Relaxed point defects in SrSiO3 (P21/c)

Each is one defect in a periodic cell, named by the atoms that it adds and removes. Nearby atoms may have rearranged, and its site needn't be the most stable one. Unless it was free, the lattice is the bulk crystal's, which may come from another functional.

One interstitial Cu atom (CuO48Si16Sr16, charge +1), loosely relaxed in r2SCAN:
81
Lattice="7.4762 -6.0792 0.011 7.4762 6.0792 0.011 1.3358 0 12.0194" pbc="T T T"
Cu 11.269 -0.019 0.025
O 9.839 -1.009 0.351
O 9.521 -3.532 0.534
O 9.585 2.641 0.522
O 2.742 -0.837 0.588
Si 5.779 -2.437 1.13
Si 5.677 3.6 1.15
O 6.403 -0.966 1.241
Si 10.01 -2.231 1.405
Si 10.157 3.892 1.449
O 6.362 5.033 1.36
Sr 0.845 0.529 1.503
Sr 8.277 0.635 1.523
O 6.623 -3.605 1.831
O 11.603 -2.5 1.832
O 6.43 2.355 1.815
O 4.263 -2.591 1.881
Sr 4.543 0.585 1.906
Sr 12.336 0.819 2.447
O 9.254 -1.936 2.762
O 9.33 4.059 2.803
O 2.565 1.07 3.231
O 10.065 1.051 3.212
Sr 7.329 -2.444 4.124
O 7.633 0.586 4.103
Sr 7.308 3.599 4.106
O 7.671 -5.603 4.193
O 5.387 -0.699 4.23
O 12.886 -0.733 4.437
Sr 11.036 -2.456 4.464
Sr 3.569 -2.391 4.567
Si 1.771 0.91 4.602
Si 9.215 0.917 4.556
O 12.954 1.921 4.792
O 5.421 1.98 4.817
Si 6.138 0.547 4.891
Si 13.694 0.508 5.051
O 9.192 -3.808 5.443
O 9.704 -0.41 5.423
O 9.196 2.238 5.446
O 2.316 -0.338 5.536
O 6.519 0.357 6.499
O 7.107 -2.257 6.594
O 14.084 0.429 6.643
O 7.096 3.859 6.6
Si 10.091 -0.496 7.016
Si 2.695 -0.533 7.143
O 3.414 -1.967 7.212
O 10.833 -1.907 7.271
Si 7.056 -0.898 7.428
Si 14.563 -0.903 7.507
Sr 5.261 2.407 7.47
O 10.887 0.75 7.635
Sr 12.749 2.466 7.606
O 3.44 0.714 7.808
Sr 8.979 -3.615 7.914
O 8.634 -0.478 7.858
Sr 8.995 2.499 7.936
O 8.677 5.486 7.943
O 6.256 -1.056 8.797
O 13.719 -1.03 8.855
O 6.976 2.044 9.246
O 7.064 -4.108 9.274
Sr 11.45 -0.796 9.634
Sr 4.293 -0.581 10.136
O 9.686 -2.47 10.222
O 12.186 2.42 10.243
O 4.568 2.592 10.168
O 9.908 3.701 10.225
Sr 7.974 -0.538 10.535
Sr 8.056 5.413 10.513
Si 6.315 -3.866 10.644
Si 6.152 2.192 10.605
O 9.926 1.028 10.736
O 2.43 0.963 10.791
Si 10.524 -3.643 10.921
Si 10.638 2.453 10.913
O 6.093 0.837 11.446
O 6.761 -2.551 11.522
O 6.728 3.44 11.537
O 14.021 0.99 11.697

One interstitial Cu atom (CuO48Si16Sr16, charge +3), loosely relaxed in r2SCAN:
81
Lattice="7.4762 -6.0792 0.011 7.4762 6.0792 0.011 1.3358 0 12.0194" pbc="T T T"
Cu 7.896 -1.791 0.16
O 9.602 -0.982 0.537
O 9.599 2.719 0.485
O 9.87 -3.56 0.565
O 2.771 -0.775 0.597
Si 5.659 -2.53 1.101
Si 5.735 3.733 1.073
O 6.551 5.102 1.135
O 6.499 -1.103 1.206
Si 10.133 3.951 1.433
Si 10.118 -2.209 1.502
Sr 0.911 0.565 1.557
Sr 8.259 0.932 1.575
O 6.58 -3.702 1.668
O 11.714 -2.047 1.812
O 6.336 2.452 1.814
O 4.232 -2.54 1.908
Sr 4.565 0.581 1.903
Sr 12.191 0.6 2.114
O 9.298 4.05 2.786
O 9.317 -2.221 2.856
O 10.075 0.937 3.217
O 2.65 1.022 3.27
Sr 7.304 -2.535 4.129
O 5.439 -0.698 4.123
O 7.673 0.612 4.11
O 7.698 -5.491 4.15
Sr 7.324 3.573 4.164
O 12.958 -0.747 4.27
Sr 3.602 -2.379 4.545
Sr 11.098 -2.403 4.584
Si 1.799 0.91 4.62
Si 9.261 0.88 4.598
O 12.9 1.918 4.714
O 5.436 1.961 4.819
Si 6.161 0.53 4.855
Si 13.673 0.525 4.926
O 9.268 2.247 5.425
O 9.249 -3.813 5.468
O 2.305 -0.362 5.529
O 9.752 -0.392 5.529
O 6.53 0.279 6.451
O 14.027 0.388 6.538
O 7.039 -2.379 6.555
O 7.098 3.824 6.624
Si 10.1 -0.576 7.144
Si 2.682 -0.534 7.138
O 3.397 -1.967 7.23
O 10.843 -1.993 7.301
Si 7.007 -1.003 7.356
Si 14.548 -0.885 7.455
Sr 5.252 2.364 7.476
Sr 12.677 2.375 7.557
O 3.425 0.704 7.823
Sr 8.953 -3.652 7.895
O 8.58 -0.667 7.863
O 10.812 0.672 7.853
Sr 9 2.553 7.89
O 8.646 5.547 7.903
O 6.168 -1.107 8.711
O 13.716 -0.995 8.815
O 7.001 -4.174 9.344
O 7.036 1.976 9.256
Sr 11.71 -0.529 10.044
Sr 4.234 -0.654 10.07
O 12.041 2.507 10.136
O 4.628 2.603 10.082
Sr 7.847 -0.283 10.245
O 9.77 3.755 10.239
Sr 15.461 -0.531 10.535
O 9.82 -2.398 10.558
Si 6.188 2.217 10.592
Si 6.106 -3.959 10.654
O 2.484 1.013 10.822
O 9.829 1.08 10.848
Si 10.534 2.521 10.901
Si 10.739 -3.701 10.986
O 6.098 0.872 11.45
O 6.659 -2.629 11.504
O 6.683 3.496 11.497
O 13.464 0.809 11.577

One interstitial Cu atom (CuO48Si16Sr16, charge -1), loosely relaxed in r2SCAN:
81
Lattice="7.4762 -6.0792 0.011 7.4762 6.0792 0.011 1.3358 0 12.0194" pbc="T T T"
O 9.566 -3.408 0.447
O 2.645 -0.771 0.542
O 9.71 2.666 0.513
O 10.139 -0.738 0.685
Si 5.706 -2.476 1.152
O 6.45 -1.049 1.202
Si 5.977 3.389 1.23
Si 10.198 -2.188 1.38
Si 10.122 3.98 1.437
O 6.462 4.948 1.367
Sr 8.269 -5.459 1.495
Sr 8.321 0.6 1.66
O 6.446 -3.714 1.837
O 11.761 -2.636 1.808
O 4.224 -2.376 1.929
Sr 12.064 0.445 1.935
Sr 4.567 0.605 1.918
O 6.506 2.328 2.375
O 9.369 -2.094 2.765
O 9.283 4.076 2.784
O 2.592 1.002 3.224
O 10.093 1.043 3.325
O 7.64 -5.492 4.086
Sr 7.346 -2.463 4.116
O 7.679 0.437 4.217
Sr 7.34 3.678 4.213
O 5.383 -0.702 4.262
O 12.854 -0.671 4.313
Sr 3.563 -2.464 4.495
Sr 11.087 -2.468 4.488
Si 1.747 0.893 4.565
Si 9.24 0.879 4.663
O 12.924 2.009 4.838
Si 13.642 0.581 4.915
O 5.438 1.95 4.945
Si 6.156 0.518 4.952
O 9.211 -3.84 5.434
O 2.187 -0.415 5.48
O 9.149 2.233 5.5
O 9.768 -0.396 5.566
O 14.118 0.425 6.495
O 7.08 -2.292 6.622
O 6.532 0.327 6.562
O 7.009 3.841 6.656
O 3.366 -2.019 7.138
Si 2.624 -0.598 7.077
Si 10.115 -0.566 7.181
O 10.829 -1.998 7.276
Si 7.029 -0.946 7.476
Si 14.51 -0.858 7.465
Sr 5.193 2.385 7.492
Sr 12.707 2.374 7.581
O 3.379 0.656 7.702
O 10.838 0.704 7.822
Sr 8.98 -3.639 7.918
O 8.606 -0.588 7.948
Sr 8.943 2.494 7.944
O 8.637 5.439 7.918
O 6.174 -1.037 8.82
O 13.641 -0.79 8.777
O 7.026 -3.966 9.266
O 6.916 2.176 9.289
O 4.323 2.117 9.964
Sr 4.176 -0.436 10.094
Sr 11.734 -0.579 10.233
O 12.098 2.288 10.173
O 9.971 3.757 10.159
O 9.744 -2.347 10.253
Si 6.231 -3.979 10.637
Sr 7.895 -0.677 10.551
Si 5.918 2.322 10.573
Sr 7.853 5.22 10.627
O 9.734 1.151 10.838
O 9.614 -5.04 10.902
Si 10.422 -3.648 10.895
Si 10.634 2.519 10.932
O 13.263 -2.26 11.152
O 13.741 0.779 11.529
O 6.097 0.953 11.457
O 6.631 -2.668 11.57
Cu 8.187 2.233 11.558

One interstitial Cu atom (CuO48Si16Sr16, charge -3), loosely relaxed in r2SCAN:
81
Lattice="7.4762 -6.0792 0.011 7.4762 6.0792 0.011 1.3358 0 12.0194" pbc="T T T"
O 7.622 -1.486 0.444
O 9.728 -3.404 0.455
O 2.69 -0.812 0.545
O 9.319 2.734 0.511
O 10.284 -0.699 0.632
Si 6.332 -2.238 1.111
O 13.777 -0.972 1.142
Si 5.653 3.646 1.092
Si 10.072 -2.074 1.408
Sr 0.778 0.486 1.516
Sr 8.261 0.634 1.521
Si 10.018 3.924 1.455
O 6.665 -3.732 1.726
Sr 4.278 0.873 1.653
O 6.437 2.418 1.742
O 11.652 -2.527 1.898
Sr 12.045 0.859 1.88
O 3.914 -2.794 1.981
O 9.058 4.221 2.727
O 9.286 -2.032 2.793
Cu 5.848 -0.905 2.943
O 2.52 0.942 3.269
O 10.088 1.028 3.261
O 7.649 0.829 4.05
O 7.612 -5.543 4.216
Sr 7.449 -2.774 4.178
Sr 7.259 3.438 4.188
O 12.867 -0.79 4.266
Sr 11 3.573 4.342
Sr 11.029 -2.435 4.514
Si 9.198 0.946 4.585
Si 1.737 0.788 4.652
O 12.86 1.913 4.735
Si 5.917 0.406 4.886
Si 13.557 0.477 4.938
O 5.323 1.953 4.912
O 9.246 -3.916 5.48
O 9.678 -0.357 5.495
O 9.31 2.289 5.467
O 2.18 -0.468 5.602
O 4.66 -0.552 5.677
O 6.825 0.406 6.385
O 7.085 -2.294 6.541
O 13.824 0.383 6.559
O 7.168 3.939 6.637
Si 3.425 -0.481 6.748
O 10.897 -1.978 7.081
Si 10.14 -0.564 7.082
Si 7.094 -0.898 7.336
O 3.428 -1.924 7.463
Si 14.491 -0.802 7.541
Sr 5.324 2.511 7.513
Sr 12.721 2.487 7.554
O 3.54 0.776 7.733
O 10.872 0.695 7.757
Sr 9.007 -3.795 7.948
O 8.678 -0.699 7.887
Sr 9.016 2.658 7.878
O 8.384 5.865 8.129
O 6.191 -0.937 8.656
O 13.506 -1.107 8.792
O 7.096 2.058 9.205
O 6.958 -3.777 9.322
Sr 4.141 -0.585 9.942
O 10.067 -2.428 10.028
O 4.673 2.155 10.149
Sr 11.698 -0.462 10.183
O 9.671 3.82 10.248
Sr 8.102 -0.727 10.338
O 12.037 2.788 10.261
Sr 15.343 -0.526 10.507
Si 6.291 2.058 10.569
Si 6.155 -3.69 10.705
O 9.884 1.14 10.667
O 9.808 -5.014 10.854
Si 10.649 -3.646 10.877
Si 10.475 2.609 10.908
O 6.447 0.724 11.429
O 13.526 0.955 11.416
O 6.602 3.398 11.501
O 6.738 -2.504 11.671

One interstitial Cu atom (CuO48Si16Sr16, charge -2, atomic moments summing to 0.5 μB), loosely relaxed in r2SCAN:
81
Lattice="7.4762 -6.0792 0.011 7.4762 6.0792 0.011 1.3358 0 12.0194" pbc="T T T"
O 9.716 -3.452 0.513
O 2.705 -0.823 0.506
O 9.413 2.685 0.493
O 10.09 -0.778 0.591
Si 5.733 3.65 1.049
O 6.327 -0.923 1.051
O 6.431 5.085 1.118
Si 5.724 -2.47 1.205
Si 10.123 -2.123 1.433
Si 10.072 3.911 1.37
Sr 0.842 0.55 1.486
O 6.567 -3.785 1.636
Sr 8.3 0.682 1.577
Sr 4.37 0.859 1.599
O 4.117 -2.74 1.75
O 6.474 2.392 1.673
O 11.721 -2.427 1.872
Sr 12.083 0.607 1.891
O 9.269 4.094 2.738
O 9.308 -2.084 2.798
Cu 6.042 -0.81 3.072
O 2.601 0.896 3.24
O 10.193 1.024 3.255
O 7.765 0.915 4.081
O 7.684 -5.561 4.176
Sr 7.509 -2.841 4.239
O 12.931 -0.803 4.218
Sr 7.374 3.461 4.208
Sr 3.699 -2.462 4.304
Sr 11.068 -2.419 4.56
Si 1.819 0.754 4.627
Si 9.319 0.984 4.604
O 12.918 1.879 4.722
Si 5.964 0.474 4.912
Si 13.628 0.452 4.911
O 5.402 2.029 4.945
O 9.344 -3.966 5.482
O 9.741 -0.339 5.523
O 9.49 2.323 5.475
O 2.221 -0.512 5.579
O 4.685 -0.479 5.647
O 6.861 0.4 6.397
O 13.906 0.367 6.526
O 7.144 -2.307 6.571
O 7.216 3.927 6.611
Si 3.461 -0.469 6.738
Si 10.134 -0.544 7.13
O 10.868 -1.973 7.175
Si 7.121 -0.904 7.359
O 3.496 -1.906 7.462
Si 14.552 -0.815 7.519
Sr 12.724 2.442 7.509
Sr 5.332 2.552 7.463
O 3.573 0.788 7.731
O 10.887 0.7 7.806
O 8.679 -0.654 7.944
Sr 9.034 2.691 7.868
Sr 9.009 -3.823 7.954
O 8.466 5.807 8.105
O 6.207 -0.979 8.672
O 13.55 -1.094 8.758
O 7.033 2.106 9.181
O 6.922 -4.007 9.272
Sr 4.118 -0.62 9.884
Sr 11.646 -0.549 10.095
O 4.571 2.619 10.072
O 12.001 2.639 10.19
O 9.675 3.759 10.258
O 9.774 -2.31 10.358
Sr 7.917 -0.615 10.454
Sr 15.371 -0.516 10.465
Si 6.147 2.205 10.49
Si 6.103 -3.862 10.632
O 9.887 -4.993 10.794
O 9.815 1.072 10.756
Si 10.589 -3.558 10.92
Si 10.464 2.528 10.893
O 6.039 0.815 11.259
O 13.469 0.83 11.435
O 6.632 3.441 11.482
O 6.703 -2.646 11.554

One interstitial Cu atom (CuO48Si16Sr16, atomic moments summing to 0.6 μB), loosely relaxed in r2SCAN:
81
Lattice="7.4762 -6.0792 0.011 7.4762 6.0792 0.011 1.3358 0 12.0194" pbc="T T T"
O 9.565 -3.411 0.524
O 2.693 -0.787 0.544
O 9.719 2.644 0.506
O 10.114 -0.77 0.632
Si 5.657 3.553 1.03
Si 5.715 -2.52 1.151
O 6.447 -1.092 1.218
O 6.379 4.988 1.223
Si 10.13 3.954 1.429
Sr 8.268 -5.515 1.525
Si 10.101 -2.148 1.451
Sr 8.333 0.497 1.69
O 6.452 -3.764 1.829
O 4.226 -2.437 1.93
Sr 12.036 0.515 1.944
O 6.367 2.297 1.865
O 11.661 -2.502 1.953
Sr 4.544 0.524 1.962
O 9.242 -1.972 2.794
O 9.256 4.085 2.756
O 2.554 1.043 3.224
O 10.078 1.064 3.32
O 7.628 -5.513 4.139
Sr 7.283 -2.512 4.142
Sr 7.251 3.597 4.07
O 7.653 0.56 4.19
O 5.401 -0.711 4.259
O 12.849 -0.689 4.274
Sr 3.541 -2.437 4.507
Sr 11.022 -2.416 4.52
Si 1.736 0.911 4.583
Si 9.23 0.93 4.664
O 5.404 1.958 4.84
Si 6.139 0.535 4.939
Si 13.612 0.55 4.936
O 12.889 1.98 4.857
O 9.183 -3.821 5.45
O 2.244 -0.368 5.496
O 9.167 2.284 5.497
O 9.736 -0.349 5.571
O 14.022 0.382 6.537
O 7.074 -2.256 6.622
O 6.509 0.362 6.551
O 7.008 3.827 6.558
Si 2.63 -0.567 7.1
O 3.385 -1.981 7.171
Si 10.111 -0.533 7.18
O 10.824 -1.967 7.259
Si 14.49 -0.919 7.443
Si 7.028 -0.908 7.471
Sr 5.196 2.426 7.505
Sr 12.714 2.407 7.57
O 3.358 0.687 7.774
O 10.856 0.715 7.841
Sr 8.975 -3.597 7.919
O 8.604 -0.551 7.945
Sr 8.961 2.517 7.946
O 8.614 5.433 7.893
O 6.2 -1.021 8.83
O 13.659 -1.002 8.796
O 7.047 -4.067 9.266
O 6.927 2.187 9.269
Sr 4.218 -0.452 10.09
O 4.45 2.248 10.095
O 12.117 2.351 10.146
Sr 11.757 -0.581 10.204
O 9.977 3.769 10.172
O 9.798 -2.355 10.274
Sr 7.947 -0.718 10.549
Sr 7.951 5.345 10.535
Si 6.224 -4.003 10.625
Si 6.056 2.231 10.612
O 9.826 1.1 10.819
O 9.712 -5.039 10.906
Si 10.649 2.516 10.919
Si 10.481 -3.631 10.951
O 13.675 0.735 11.493
O 6.224 0.891 11.498
O 6.11 3.632 11.519
O 6.67 -2.715 11.563
Cu 8.329 2.111 11.714

One interstitial Cu atom (CuO48Si16Sr16, charge +2, atomic moments summing to 0.9 μB), loosely relaxed in r2SCAN:
81
Lattice="7.4762 -6.0792 0.011 7.4762 6.0792 0.011 1.3358 0 12.0194" pbc="T T T"
Cu 7.968 -1.726 0.192
O 9.706 -0.967 0.528
O 9.613 2.714 0.484
O 9.833 -3.557 0.571
O 2.747 -0.771 0.575
Si 5.663 -2.537 1.095
Si 5.745 3.697 1.077
O 6.534 5.082 1.144
O 6.5 -1.105 1.18
Si 10.128 3.962 1.427
Si 10.137 -2.212 1.506
Sr 0.904 0.552 1.563
Sr 8.308 0.928 1.598
O 6.551 -3.717 1.695
O 6.38 2.418 1.789
O 4.231 -2.499 1.905
O 11.733 -2.14 1.854
Sr 4.561 0.57 1.916
Sr 12.175 0.582 2.089
O 9.305 -2.153 2.84
O 9.289 4.059 2.774
O 10.102 0.975 3.234
O 2.643 1.043 3.256
Sr 7.315 -2.542 4.139
O 5.453 -0.705 4.132
O 7.693 0.599 4.119
O 7.7 -5.516 4.156
Sr 7.337 3.583 4.161
O 12.944 -0.744 4.271
Sr 3.596 -2.397 4.524
Sr 11.082 -2.425 4.575
Si 1.809 0.913 4.608
Si 9.282 0.893 4.604
O 12.913 1.923 4.741
O 5.448 1.962 4.789
Si 6.172 0.532 4.852
Si 13.671 0.519 4.932
O 9.268 2.248 5.445
O 9.239 -3.826 5.48
O 2.319 -0.367 5.516
O 9.771 -0.387 5.53
O 6.515 0.305 6.457
O 14.012 0.374 6.548
O 7.046 -2.343 6.557
O 7.101 3.819 6.597
Si 10.098 -0.563 7.149
Si 2.674 -0.531 7.129
O 3.394 -1.961 7.242
O 10.819 -1.989 7.322
Si 6.999 -0.974 7.366
Si 14.535 -0.909 7.458
Sr 5.247 2.392 7.485
Sr 12.686 2.391 7.552
O 3.417 0.711 7.812
O 10.826 0.682 7.848
Sr 8.934 -3.658 7.896
O 8.572 -0.612 7.862
Sr 8.99 2.55 7.89
O 8.638 5.542 7.894
O 6.16 -1.086 8.717
O 13.711 -1.06 8.813
O 6.99 -4.175 9.322
O 7.024 1.963 9.26
Sr 11.723 -0.532 10.029
Sr 4.208 -0.647 10.06
O 12.037 2.509 10.128
O 4.615 2.589 10.091
O 9.759 3.742 10.248
Sr 7.827 -0.304 10.257
Sr 15.44 -0.526 10.523
Si 6.112 -3.965 10.637
O 9.82 -2.366 10.559
Si 6.178 2.206 10.594
O 9.931 -5.05 10.82
O 9.83 1.07 10.857
Si 10.537 2.512 10.903
Si 10.711 -3.686 10.985
O 6.659 -2.648 11.505
O 6.09 0.865 11.459
O 6.675 3.485 11.501
O 13.462 0.8 11.56
